Relaxed surfaces of NbS2I2 (P-1)

Miller indices refer to the conventional cell with roughly a = 7.2 Å, b = 6.8 Å, c = 7.9 Å, alpha = 64.3°, beta = 66.6°, gamma = 58.6°. A slab's termination, or an adsorbate's site, needn't be the most stable one. Unless it was free, the lattice is the bulk crystal's, which may come from another functional.

A (001) slab (8 I, 4 Nb and 8 S atoms), relaxed in r2SCAN+rVV10:
20
Lattice="6.8387 0 0 -3.1374 6.0957 0 0 0 25.771" pbc="T T F"
S 0.172 5.933 7.378
I -0.258 0.735 7.744
I 2.624 3.155 7.749
S -0.674 4.526 8.55
Nb 2.203 0.737 9.418
Nb 1.495 5.357 9.409
S 4.372 1.569 10.281
I 1.062 2.937 11.072
I 3.951 5.34 11.08
S 3.53 0.159 11.452
S -0.111 1.43 14.319
I 3.169 2.345 14.691
I -0.781 4.748 14.699
S 5.886 0.02 15.49
Nb 1.216 0.853 16.353
Nb 5.625 2.328 16.362
S 0.955 3.159 17.221
I 3.677 0.854 18.027
I 4.496 4.53 18.022
S 0.109 1.752 18.393

A (001) slab (12 I, 6 Nb and 12 S atoms), relaxed in r2SCAN+rVV10 with the first 10 atoms held:
30
Lattice="6.8387 0 0 -3.1374 6.0957 0 0 0 32.6854" pbc="T T F"
S -0.116 1.431 14.304
I 3.167 2.347 14.678
I -0.781 4.746 14.687
S 5.883 0.019 15.475
Nb 1.214 0.854 16.334
Nb 5.623 2.325 16.351
S 0.954 3.159 17.211
I 3.67 0.831 18.007
I 4.481 4.528 17.998
S 0.115 1.747 18.381
S 0.172 5.933 7.378
I -0.258 0.735 7.744
I 2.624 3.155 7.749
S -0.674 4.526 8.55
Nb 2.203 0.737 9.418
Nb 1.495 5.357 9.409
S 4.372 1.569 10.281
I 1.062 2.937 11.072
I 3.951 5.34 11.08
S 3.53 0.159 11.452
S 3.307 3.019 21.234
I 5.775 0.242 21.614
I -0.251 3.934 21.606
S 2.466 1.61 22.404
Nb 4.634 2.442 23.267
Nb 2.205 3.917 23.276
S 4.374 4.748 24.135
I 4.213 0.024 24.936
I 0.257 2.443 24.942
S 3.528 3.342 25.307
